Relaxed crystal structures

Nb2WSe2S4 (Cm), relaxed in r2SCAN+D4:
{"group": "Cm", "cell": {"a": 5.766, "b": 10.009, "c": 6.56, "beta": 107.02}, "sites": [["Nb", "4b", 0, 0.1652, 0], ["W", "2a", 0.4941, 0, 0.0021], ["Se", "4b", 0.2518, 0.3364, 0.2724], ["S", "2a", 0.0911, 0, 0.7544], ["S", "2a", 0.2525, 0, 0.2458], ["S", "4b", 0.0808, 0.3379, 0.7618]]}

NbS2 (R3m), relaxed in r2SCAN+D4:
{"group": "R3m", "cell": {"a": 3.343, "c": 18.547}, "sites": [["Nb", "3a", 0, 0, 0], ["S", "3a", 0, 0, 0.2495], ["S", "3a", 0, 0, 0.4174]]}

NbS2 (R3m), no spin, relaxed in r2SCAN+D4:
{"group": "R3m", "cell": {"a": 3.34, "c": 18.472}, "sites": [["Nb", "3a", 0, 0, 0], ["S", "3a", 0, 0, 0.2494], ["S", "3a", 0, 0, 0.4175]]}

NbSe2 (P-6m2), relaxed in r2SCAN+D4:
{"group": "P-6m2", "cell": {"a": 3.479, "c": 26.01}, "sites": [["Nb", "1a", 0, 0, 0], ["Nb", "1d", "1/3", "2/3", 0.5], ["Nb", "2g", 0, 0, 0.2489], ["Se", "2g", 0, 0, 0.4359], ["Se", "2h", "1/3", "2/3", 0.064], ["Se", "2i", "2/3", "1/3", 0.1851], ["Se", "2i", "2/3", "1/3", 0.3131]]}

NbWS4 (Pm), relaxed in r2SCAN+D4:
{"group": "Pm", "cell": {"a": 5.666, "b": 3.263, "c": 6.4, "beta": 107.17}, "sites": [["Nb", "1a", 0, 0, 0], ["W", "1b", 0.4893, 0.5, -0.0002], ["S", "1a", 0.5723, 0, 0.7507], ["S", "1a", 0.7382, 0, 0.2487], ["S", "1b", 0.0807, 0.5, 0.7439], ["S", "1b", 0.2513, 0.5, 0.255]]}

Nb3WSe8 (Cm), relaxed in r2SCAN+D4:
{"group": "Cm", "cell": {"a": 13.168, "b": 3.428, "c": 11.89, "beta": 98.75}, "sites": [["Nb", "2a", 0, 0, 0], ["Nb", "2a", 0.0008, 0, 0.4864], ["Nb", "2a", 0.5001, 0, 0.7411], ["W", "2a", 0.5007, 0, 0.2372], ["Se", "2a", 0.1269, 0, 0.3403], ["Se", "2a", 0.1276, 0, 0.8497], ["Se", "2a", 0.3706, 0, 0.0567], ["Se", "2a", 0.3728, 0, 0.5512], ["Se", "2a", 0.6287, 0, 0.595], ["Se", "2a", 0.63, 0, 0.0998], ["Se", "2a", 0.8727, 0, 0.8066], ["Se", "2a", 0.875, 0, 0.2981]]}

NbWSeS3 (Pm), relaxed in r2SCAN+D4:
{"group": "Pm", "cell": {"a": 5.717, "b": 3.298, "c": 6.518, "beta": 107}, "sites": [["Nb", "1a", 0, 0, 0], ["W", "1b", 0.4812, 0.5, 0.0008], ["Se", "1a", 0.7418, 0, 0.2692], ["S", "1a", 0.5724, 0, 0.763], ["S", "1b", 0.078, 0.5, 0.7492], ["S", "1b", 0.2446, 0.5, 0.2503]]}

NbSeS (P-3m1), relaxed in r2SCAN+D4:
{"group": "P-3m1", "cell": {"a": 3.412, "c": 12.642}, "sites": [["Nb", "2c", 0, 0, 0.235], ["Se", "2d", "1/3", "2/3", 0.3707], ["S", "2d", "1/3", "2/3", 0.1163]]}
